Relaxed structures: amorphous B35Si28H27N10 at 2.365 g/cm³

A learned potential made each cell by melting and quenching, and DFT then relaxed it at 0 K.

A cell of the glass, at a fixed density (B43H33N12Si34), relaxed in r2SCAN+rVV10:
122
Lattice="10.4409 0 0 0 10.4409 0 0 0 10.4409" pbc="T T T"
Si 4.42 0.223 0.121
B 9.898 1.051 0.501
H 8.805 3.931 0.466
H 1.863 4.175 0.472
H 7.972 7.065 0.499
Si 7.866 1.416 0.582
Si 4.14 2.431 0.643
N 3.147 7.332 0.646
B 0.826 3.57 0.738
Si 2.158 8.737 0.695
Si 5.786 8.899 0.699
B 0.842 1.847 1.117
H 7.092 9.273 1.217
H 1.817 1.235 1.389
H 9.056 9.604 1.43
Si 5.611 5.001 1.547
Si 4.596 7.15 1.617
H 10.242 1.298 1.748
H 9.509 7.152 1.79
Si 9.888 4.341 1.893
H 2.52 4.722 2.017
H 1.957 9.235 2.069
B 3.909 2.736 2.541
B 9.276 6.092 2.461
B 9.147 9.415 2.588
H 3.403 0.338 2.655
Si 7.024 1.39 2.734
Si 7.483 5.318 2.737
H 7.014 8.008 2.838
B 3.022 4.133 2.911
H 1.338 6.948 2.901
B 9.429 7.77 3.043
Si 8.365 3.208 3.227
B 4.802 4.059 3.163
H 1.317 2.317 3.301
H 5.356 9.427 3.326
B 3.674 1.265 3.35
B 5.258 2.126 3.445
H 10.413 1.096 3.512
B 7.87 8.541 3.471
B 0.091 9.027 3.524
B 8.05 10.344 3.584
B 2.405 2.608 3.662
B 0.61 7.451 3.699
Si 4.546 8.235 3.727
B 9.775 0.137 3.775
H 3.632 6.3 3.863
H 6.945 5.979 3.953
B 3.731 5.144 4.076
B 2.267 4.27 4.427
H 1.186 4.747 4.369
Si 9.531 6.014 4.465
B 4.699 1.113 4.764
B 1.088 8.637 4.842
B 2.928 1.369 4.855
B 7.549 9.434 4.938
B 5.023 4.421 4.993
Si 2.9 9.296 4.957
H 2.061 0.563 5.064
B 8.002 7.769 5.079
B 8.755 0.164 5.157
B 5.434 2.642 5.232
Si 9.293 3.791 5.234
H 5.918 5.141 5.326
B 0.554 7.076 5.394
H 7.012 7.131 5.427
B 10.369 9.921 5.374
B 2.561 3 5.65
Si 5.805 10.044 5.577
H 6.529 2.479 5.673
B 3.391 4.719 5.674
H 8.584 1.174 5.773
H 0.548 0.359 5.896
H 1.225 6.273 5.891
B 3.923 1.894 6.101
B 9.349 7.291 6.053
Si 4.972 7.869 6.055
B 8.853 9.041 6.137
B 4.351 3.481 6.258
B 0.128 8.459 6.311
H 2.722 6.593 6.38
Si 0.722 3.101 6.549
N 3.188 5.77 6.786
H 9.038 6.588 6.942
H 3.912 1.295 7.123
Si 3.456 9.367 7.089
Si 8.018 4.066 7.155
H 8.458 9.282 7.221
H 0.665 8.542 7.356
N 0.621 4.601 7.509
B 4.484 6.316 7.462
Si 6.383 5.616 7.581
Si 5.677 9.824 7.819
Si 2.071 5.192 8.069
Si 10.324 1.708 8.21
Si 4.592 3.563 8.211
Si 7.97 2.077 8.332
N 0.471 0.085 8.528
H 2.605 1.428 8.535
Si 9.707 4.927 8.568
N 7.001 6.84 8.626
Si 2.163 10.398 8.635
N 2.969 3.91 8.714
N 4.285 6.889 8.841
Si 5.673 7.909 9.047
N 1.854 6.481 9.147
N 9.804 6.592 9.099
Si 5.608 1.754 9.155
Si 7.5 10.342 9.229
N 8.649 9.063 9.439
H 5.27 4.546 9.472
B 0.615 7.134 9.529
Si 8.366 7.379 9.549
B 3.135 6.89 9.695
Si 2.268 2.779 9.812
Si 10.146 9.758 9.92
B 7.135 2.864 9.976
B 0.27 2.41 10.059
N 2.859 9.989 10.162
B 9.878 3.939 10.251
N 0.691 8.371 10.32
B 5.725 3.716 10.365

A cell of the glass, at a fixed density (B43H33N12Si35), relaxed in r2SCAN+rVV10:
123
Lattice="10.5009 0 0 0 10.5009 0 0 0 10.5009" pbc="T T T"
Si 4.861 3.188 0.381
N 1.77 0.428 0.639
H 3.111 6.12 0.615
H 0.587 8.627 0.561
Si 5.192 9.409 0.711
B 9.007 3.343 0.95
Si 8.384 7.462 0.929
B 7.863 2.04 0.954
B 9.57 1.671 1.184
Si 1.745 3.443 1.404
Si 6.013 4.756 1.632
Si 9.841 5.901 1.554
H 8.343 10.046 1.635
Si 0.726 8.188 1.93
B 8.416 0.684 1.999
B 10.379 2.959 2.004
N 0.89 6.497 2.028
B 7.53 3.512 2.173
Si 3.687 2.51 2.34
Si 1.993 0.155 2.384
Si 5.263 0.497 2.378
B 6.967 1.634 2.369
B 9.239 4.248 2.392
N 2.142 8.944 2.533
Si 2.127 5.37 2.589
H 10.044 8.672 2.649
N 3.55 0.782 2.654
Si 5.709 8.391 2.712
H 7 7.732 2.841
B 9.92 1.475 3.01
Si 4.45 5.677 3.167
N 4.443 7.432 3.288
N 0.661 0.651 3.4
H 8.521 7.033 3.446
B 9.974 3.328 3.647
B 7.991 0.956 3.658
B 7.29 2.552 3.761
B 8.346 3.876 3.752
Si 2.951 8.105 3.764
N 5.713 9.876 3.751
Si 1.153 4.152 4.237
H 2.202 6.92 4.184
H 9.908 9.403 4.278
H 7.951 4.803 4.413
B 8.844 2.333 4.459
H 6.409 2.756 4.509
B 7.108 10.138 4.457
Si 4.346 2.572 4.637
B 8.562 7.345 4.587
H 0.657 7.091 4.774
Si 0.366 0.339 5.101
B 9.364 8.742 5.116
N 3.115 9.166 5.097
Si 4.949 4.665 5.208
B 7.682 8.74 5.331
Si 4.789 9.64 5.3
H 9.487 0.549 5.393
B 10.188 7.283 5.413
H 6.866 0.55 5.54
Si 2.257 2.7 5.544
H 8.951 2.326 5.639
H 6.37 4.512 5.567
H 1.746 5.638 5.576
H 6.246 6.566 5.575
Si 8.943 5.768 5.818
B 7.304 7.028 5.806
H 5.389 8.446 5.845
H 9.452 4.404 5.983
N 1.132 1.528 6.057
Si 5.506 1.104 6.187
N 0.783 9.64 6.531
B 10.182 8.582 6.616
Si 2.317 8.791 6.572
B 8.634 9.352 6.644
B 2.204 5.575 6.702
H 4.46 7.292 6.66
B 3.865 4.966 6.793
H 3.458 0.944 6.873
B 2.606 3.857 7.05
H 8.551 10.495 6.978
B 7.424 8.193 7.078
B 3.736 6.56 7.247
B 10.024 6.877 7.168
B 8.213 6.658 7.433
Si 1.15 0.654 7.53
H 0.265 3.597 7.522
H 3.323 9.527 7.488
Si 7.457 2.995 7.621
B 2.168 7.127 7.575
H 6.445 8.465 7.694
H 4.967 3.034 7.799
B 3.047 0.364 7.862
B 0.826 6.056 7.88
B 9.037 8.171 7.859
B 4.059 3.771 8.011
B 1.24 4.307 8.023
Si 5.491 0.656 8.471
Si 9.626 2.717 8.469
B 4.331 5.46 8.491
B 2.543 3.225 8.622
H 5.488 5.642 8.648
N 0.058 1.223 8.742
Si 7.713 5.181 8.682
H 2.302 2.088 8.761
B 3.358 6.95 8.861
N 3.874 0.451 9.037
B 1.651 6.876 9.196
H 3.981 7.869 9.286
B 0.897 5.315 9.445
B 3.652 4.135 9.628
H 2.313 9.061 9.637
Si 8.854 8.817 9.699
Si 6.728 2.176 9.778
H 1.11 7.735 9.782
Si 6.878 10.065 9.799
Si 9.549 4.554 9.914
B 2.004 4.138 10.003
B 2.805 5.728 10.022
H 5.62 7.149 10.166
H 10.006 9.806 10.191
Si 3.126 10.064 10.309
Si 0.245 0.777 10.408
Si 6.71 6.204 10.49

A cell of the glass, at a fixed density (B43H34N13Si34), relaxed in r2SCAN+rVV10:
124
Lattice="10.4731 0 0 0 10.4731 0 0 0 10.4731" pbc="T T T"
B 6.531 4.765 0.014
Si 0.762 6.593 0.312
B 9.644 0.632 0.41
H 1.967 3.942 0.522
H 1.352 2.031 0.585
B 3.129 4.152 0.62
B 5.301 6.029 0.725
H 5.595 7.174 0.671
H 8.547 2.824 0.786
B 5.863 3.184 0.829
Si 6.534 1.332 1.001
H 5.118 0.778 1.119
N 3.68 9.668 1.323
B 3.616 5.723 1.446
Si 8.165 7.752 1.372
Si 0.637 8.573 1.361
B 4.146 2.972 1.521
Si 10.46 4.788 1.6
H 5.892 9.456 1.57
B 6.396 4.826 1.654
H 6.768 8.08 1.651
H 2.882 6.576 1.849
H 3.646 1.913 1.932
B 4.96 10.126 1.901
Si 8.229 5.51 2.159
B 2.548 9.658 2.18
H 2.043 8.472 2.272
N 7.407 0.871 2.436
Si 9.145 0.947 2.391
H 1.589 2.439 2.455
B 3.7 4.326 2.459
B 4.996 5.44 2.48
B 5.322 3.746 2.568
Si 9.53 8.656 2.994
N 9.533 2.491 3.104
N 2.244 0.122 3.208
H 5.615 8.179 3.195
N 4.956 0.213 3.28
Si 0.666 3.252 3.277
H 2.913 4.149 3.331
H 5.134 6.204 3.362
H 0.835 7.134 3.483
N 9.777 10.294 3.551
Si 3.596 1.145 3.665
Si 8.535 3.721 3.754
Si 6.539 0.492 3.894
Si 8.397 6.883 4.05
H 3.451 8.48 4.172
Si 6.287 3.336 4.273
Si 0.851 0.048 4.357
H 3.018 5.587 4.418
Si 6.452 8.086 4.395
B 1.169 7.333 4.6
N 7.044 9.651 4.835
N 6.491 1.773 5.018
B 2.692 8.072 4.99
H 5.199 5.962 5.146
B 2.46 6.32 5.143
Si 1.177 2.083 5.368
H 0.288 5.003 5.446
Si 9.04 5.182 5.443
B 1.222 8.898 5.455
Si 3.38 2.224 5.827
B 0.841 6.076 5.778
H 9.404 7.838 5.918
Si 5.541 4.749 5.995
B 0.092 7.644 5.963
H 8.594 2.504 6.083
Si 5.184 7.475 6.191
B 7.621 9.597 6.196
H 8.869 9.965 6.194
B 3.291 7.223 6.379
H 7.725 8.452 6.619
B 2.554 8.805 6.623
H 5.089 9.142 6.568
N 4.435 1.092 6.702
Si 6.147 1.512 6.687
B 2.256 5.874 6.83
B 9.201 2.114 7.033
B 0.43 1.977 7.114
Si 3.496 4.269 7.207
Si 7.536 5.099 7.175
B 0.967 8.501 7.208
N 7.019 0.049 7.35
Si 3.944 10.035 7.293
H 10.129 4.354 7.384
B 0.697 6.744 7.38
H 10.286 9.19 7.374
Si 8.854 0.404 7.704
B 10.124 3.264 7.84
B 2.274 7.425 7.767
Si 6.564 7.022 7.915
H 2.396 0.687 8.186
Si 6.914 3.132 8.196
B 1.187 0.855 8.268
B 0.221 9.916 8.289
B 1.023 2.573 8.604
H 5.317 6.145 8.563
B 8.683 2.494 8.726
H 2.052 3.132 8.721
H 9.047 5.298 8.947
Si 9.9 6.495 8.897
N 4.609 9.805 8.907
Si 6.321 9.88 8.908
N 6.905 8.266 9.008
B 4.025 4.217 9.183
B 10.187 3.189 9.543
B 5.601 3.684 9.502
B 5.25 5.342 9.516
B 9.337 9.937 9.502
B 8.365 0.843 9.712
Si 2.704 7.148 9.658
Si 8.543 8.162 9.657
H 2.451 10.185 9.831
H 3.918 1.802 9.927
N 6.94 0.511 10.036
H 10.411 4.227 10.104
H 7.629 4.998 10.088
Si 0.822 10.171 10.136
B 0.531 1.764 10.236
B 3.766 5.637 10.247
Si 3.567 9.185 10.153
B 4.246 2.887 10.304
B 9.14 2.221 10.407

A cell of the glass, at a fixed density (B43H33N12Si35), relaxed in r2SCAN+rVV10:
123
Lattice="10.5009 0 0 0 10.5009 0 0 0 10.5009" pbc="T T T"
N 1.117 5.207 0.026
B 1.694 9.131 0.204
Si 4.504 1.316 0.293
Si 3.153 3.187 0.32
N 9.889 3.382 0.38
Si 6.622 5.341 0.534
Si 9.118 9.67 0.534
B 0.209 8.341 0.679
H 2.721 8.813 0.709
H 1.927 2.788 1.027
B 0.537 10.148 0.989
Si 3.75 5.299 1.097
Si 7.153 0.143 1.302
N 8.158 5.457 1.256
Si 0.978 5.8 1.628
N 0.021 7.23 1.637
Si 5.645 8.906 1.586
Si 9.118 4.026 1.743
N 5.368 5.679 1.664
H 8.024 7.994 1.671
H 0.81 0.089 2.042
Si 8.883 6.841 1.984
H 9.771 0.997 2.139
Si 4.055 10.478 2.114
N 2.56 5.813 2.255
H 2.641 10.123 2.323
H 5.699 2.933 2.556
N 10.43 4.799 2.553
H 1.678 2.417 2.652
Si 5.372 6.967 2.821
B 7.487 1.233 2.909
B 9.158 1.204 3.104
B 8.37 2.82 3.108
B 6.497 2.529 3.35
H 0.429 8.82 3.503
H 3.754 2.526 3.552
H 8.002 9.377 3.597
B 2.716 5.722 3.732
N 8.858 6.632 3.716
H 4.588 4.062 3.801
Si 4.458 1.299 3.939
B 8.12 0.001 3.996
H 7 4.895 3.989
Si 10.166 5.562 4.038
H 6.671 7.021 3.978
H 5.556 8.928 3.952
Si 1.412 2.557 4.097
B 7.313 3.783 4.249
B 9.949 2.21 4.304
B 4.189 6.448 4.316
H 2.361 8.238 4.305
B 6.506 1.063 4.382
B 3.933 4.741 4.495
B 9.575 0.57 4.643
B 7.789 6.801 4.568
B 8.937 3.457 4.729
B 2.271 4.309 4.811
B 1.368 5.839 4.827
Si 0.286 9.529 4.791
B 2.621 7.242 4.886
B 6.283 2.688 5.119
H 9.513 4.546 5.112
Si 5.44 9.883 5.087
Si 1.925 0.549 5.213
B 3.804 0.312 5.462
H 5.233 2.972 5.586
B 4.814 5.59 5.714
B 8.293 0.295 5.771
B 9.019 1.958 5.826
H 5.946 5.288 5.815
B 4.288 7.239 5.794
B 7.723 3.27 5.866
H 5.05 8.137 5.958
B 7.224 1.628 6.124
B 3.39 4.591 6.324
B 1.591 4.935 6.311
B 1.376 6.723 6.263
Si 8.08 7.223 6.493
Si 10.364 7.988 6.545
Si 7.142 9.357 6.534
H 9.081 10.412 6.608
H 7.643 4.103 6.726
B 2.877 7.394 6.68
H 9.64 1.993 6.852
H 3.668 3.579 6.884
B 4.049 6.168 7.143
H 2.815 8.542 7.087
Si 1.138 1.394 7.227
Si 4.111 0.85 7.261
Si 0.554 3.651 7.401
B 2.357 5.918 7.489
H 2.799 1.641 7.837
Si 6.225 1.617 7.916
Si 7.224 5.717 8.123
Si 8.97 4.106 8.279
B 0.126 8.87 8.295
Si 3.527 9.451 8.385
B 0.438 0.107 8.581
Si 5.882 3.867 8.588
H 4.442 4.172 8.658
Si 7.371 10.026 8.736
Si 4.658 6.637 8.945
N 4.73 8.368 8.878
H 0.905 3.695 8.982
B 1.673 9.435 8.999
B 9.366 9.864 9.017
H 9.784 5.047 9.312
H 2.818 3.387 9.387
Si 1.944 6.274 9.422
H 8.966 7.287 9.515
N 6.402 6.536 9.629
B 0.956 7.983 9.593
H 4.191 0.347 9.664
B 9.721 8.211 9.65
Si 9.037 2.247 9.895
Si 6.156 8.438 9.868
B 10.137 0.59 10.043
B 0.124 4.313 10.048
B 1.35 0.267 10.09
H 2.138 1.141 10.174
N 3.545 6.243 10.164
Si 6.717 2.047 10.311
N 6.401 3.833 10.289

A cell of the glass, at a fixed density (B43H33N12Si34), relaxed in r2SCAN+rVV10:
122
Lattice="10.4409 0 0 0 10.4409 0 0 0 10.4409" pbc="T T T"
H 4.064 2.007 0.023
B 2.114 3.243 0.021
B 3.381 4.69 0.025
B 1.516 4.857 0.224
Si 0.142 8.646 0.414
B 3.653 2.946 0.585
H 5.892 4.137 0.636
Si 2.312 7.923 0.553
H 6.515 10.023 0.562
Si 3.226 10.052 0.731
N 9.171 1.17 1.025
B 4.797 4.165 1.105
B 2.501 6.039 1.118
Si 5.338 7.225 1.193
H 7.993 9.106 1.155
H 6.447 1.338 1.29
H 10.345 3.204 1.277
B 0.979 3.676 1.299
N 9.619 7.56 1.359
B 4.098 5.7 1.474
Si 10.338 0.062 1.794
B 1.17 5.275 1.846
B 2.437 2.725 1.883
Si 8.245 4.496 1.94
Si 7.722 1.39 1.998
B 8.582 8.436 1.96
Si 1.989 0.861 2.211
B 4.27 2.964 2.19
Si 9.915 6.134 2.197
Si 4.674 9.201 2.279
H 4.95 2.05 2.453
H 1.501 8.485 2.541
B 4.473 4.568 2.747
B 2.776 5.407 2.803
Si 6.962 7.501 2.821
B 8.491 2.905 2.934
B 1.58 3.942 2.862
B 9.037 9.619 3.129
N 7.885 0.168 3.35
B 3.149 3.68 3.387
H 2.456 0.468 3.577
H 5.345 4.932 3.571
H 2.69 6.228 3.65
Si 7.166 5.46 3.722
Si 6.441 9.533 3.718
H 5.089 1.203 3.818
N 9.351 2.454 3.957
Si 1.385 8.709 4.029
H 9.292 8.852 4.151
Si 0.362 3.348 4.263
B 10.232 9.809 4.328
H 1.011 7.31 4.439
H 6.299 3.325 4.492
Si 9.323 5.994 4.457
Si 3.585 9.116 4.574
Si 8.54 1.178 4.743
B 5.324 1.179 4.975
H 4.904 7.773 4.971
N 10.362 4.785 5.106
N 1.314 2.339 5.239
H 3.885 6.13 5.233
Si 2.921 3.087 5.292
B 6.037 2.665 5.456
B 6.042 10.17 5.53
N 9.836 0.206 5.575
B 4.035 7.236 5.645
B 6.965 1.256 5.822
H 6.396 5.908 5.794
B 4.369 0.111 5.905
H 8.767 3.827 5.979
B 4.376 2.069 6.148
H 2.732 4.339 6.077
H 6.702 7.87 6.103
Si 0.826 1.153 6.323
B 0.597 5.153 6.31
Si 8.765 7.359 6.258
Si 2.238 7.756 6.275
H 1.878 0.162 6.419
N 1.285 6.383 6.573
B 6.736 6.764 6.593
N 8.547 3.192 6.742
H 5.026 4.538 6.722
B 7.136 2.747 6.815
B 5.426 3.434 6.862
Si 8.914 9.585 6.864
B 7.032 10.27 6.884
B 5.315 9.628 7.015
H 8.223 5.07 7.414
Si 4.905 7.699 7.404
N 0.366 4.521 7.61
B 7.919 6.176 7.653
B 4.417 0.565 7.798
N 0.382 1.798 7.82
B 1.884 8.889 7.842
B 7.103 1.303 7.923
B 4.531 2.4 7.935
Si 9.8 3.165 7.915
H 0.705 8.91 8.015
B 6.21 2.82 8.257
Si 0.956 6 8.263
B 6.257 6.466 8.341
B 6.118 10.348 8.319
H 3.588 2.925 8.42
H 5.661 5.436 8.403
H 8.159 1.267 8.465
Si 9.495 7.227 8.632
H 2.428 6.085 8.73
Si 2.807 10.434 8.844
B 5.581 1.39 8.901
Si 3.052 7.697 8.861
H 6.578 3.587 9.17
Si 9.17 9.456 9.16
Si 1.21 1.662 9.397
H 3.8 5.016 9.401
N 9.216 3.001 9.572
Si 7.776 6.265 9.752
B 6.221 7.439 9.849
Si 6.882 9.287 9.774
H 0.662 5.3 9.924
H 5.556 1.366 10.077
Si 7.984 4.038 10.175
B 9.79 1.877 10.373

A cell of the glass, at a fixed density (B43H33N12Si34), relaxed in r2SCAN+rVV10:
122
Lattice="10.4409 0 0 0 10.4409 0 0 0 10.4409" pbc="T T T"
Si 1.896 4.02 0.001
H 3.167 4.747 0.15
B 5.872 2.705 0.264
N 3.191 9.068 0.29
Si 0.593 0.646 0.374
Si 9.751 4.336 0.384
B 7.027 7.995 0.42
N 5.465 8.173 0.445
B 5.446 0.967 0.585
Si 9.151 2.051 0.74
B 7.168 1.579 0.881
H 5.078 5.45 0.95
Si 8.188 5.959 0.929
H 3.063 6.647 1.222
H 7.442 7.644 1.522
Si 4.351 9.114 1.569
N 4.813 0.328 1.758
Si 5.986 3.805 1.938
H 6.966 1.049 2.019
N 7.274 4.958 1.985
Si 0.993 3.76 2.098
H 9.728 9.279 2.148
H 0.404 6.648 2.176
H 4.135 2.703 2.325
H 6.75 9.379 2.29
Si 1.462 1.453 2.376
H 4.443 4.428 2.415
B 2.989 6.553 2.408
H 1.485 9.448 2.536
H 5.652 6.508 2.606
Si 3.774 1.332 2.722
Si 8.3 1.682 2.836
H 8.466 6.801 2.877
B 1.277 6.573 2.994
B 2.094 5.065 3.09
B 3.826 5.201 3.192
B 4.016 8.228 3.217
B 9.167 9.148 3.183
B 4.668 6.638 3.261
Si 2.069 8.361 3.32
B 7.383 9.158 3.259
B 8.277 7.723 3.626
Si 7.724 4.979 3.683
B 8.303 0.047 3.902
Si 6.832 2.964 3.969
H 9.182 5.08 4.062
H 6.882 5.945 4.345
Si 0.622 1.12 4.504
B 2.921 4.605 4.514
B 0.826 7.402 4.529
B 9.754 8.134 4.485
B 1.375 5.642 4.617
B 4.997 7.703 4.569
B 6.738 8.176 4.606
B 9.737 9.929 4.706
H 5.908 0.13 4.81
H 10.118 2.239 4.81
H 2.95 3.432 4.76
B 3.619 8.733 4.833
B 6.885 9.898 4.772
B 4.366 5.796 4.864
Si 3.871 1.237 5.051
H 4.003 9.973 5.223
B 8.336 7.542 5.319
B 2.018 8.435 5.465
B 8.298 10.386 5.667
Si 5.625 2.572 5.845
B 2.862 5.719 5.798
Si 10.35 5.118 5.872
H 8.423 6.489 5.906
B 3.482 7.357 5.945
B 2.085 1.328 5.96
B 1.554 6.83 5.994
B 9.222 8.889 5.997
B 7.472 8.851 6.085
Si 5.67 4.947 6.174
H 7.165 4.901 6.199
Si 0.998 9.953 6.23
Si 8.07 1.769 6.474
H 2.423 0.384 6.705
H 5.921 6.767 6.831
H 9.884 8.615 6.947
N 0.493 6.265 7.007
H 3.927 7.573 7.015
Si 9.628 3.377 7.166
H 6.241 10.153 7.267
Si 1.517 2.625 7.435
H 0.337 0.007 7.453
H 3.979 1.354 7.486
Si 2.611 4.68 7.463
Si 6.885 7.674 7.538
B 6.36 2.194 7.75
B 6.273 0.49 8.138
Si 4.716 4.667 8.195
H 8.836 1.309 8.266
B 4.853 1.484 8.262
H 3.849 8.452 8.31
H 9.289 9.725 8.408
B 7.677 1.501 8.538
H 5.898 8.317 8.497
H 2.076 9.636 8.527
Si 8.282 4.464 8.786
Si 0.423 6.322 8.751
B 8.035 6.538 8.781
B 2.882 6.221 8.856
B 5.345 3.048 9.049
N 4.324 6.176 9.094
B 7.047 2.982 9.192
N 1.859 7.166 9.213
N 9.427 7.16 9.214
B 5.186 0.29 9.439
Si 4.482 8.993 9.5
Si 2.264 1.927 9.62
Si 9.378 8.834 9.573
N 0.543 4.887 9.733
Si 1.867 8.796 9.756
B 4.381 1.812 9.883
Si 7.159 0.165 9.966
N 7.101 6.546 10.091
N 7.828 9.092 10.27
Si 5.358 6.468 10.386
N 0.372 9.379 10.399
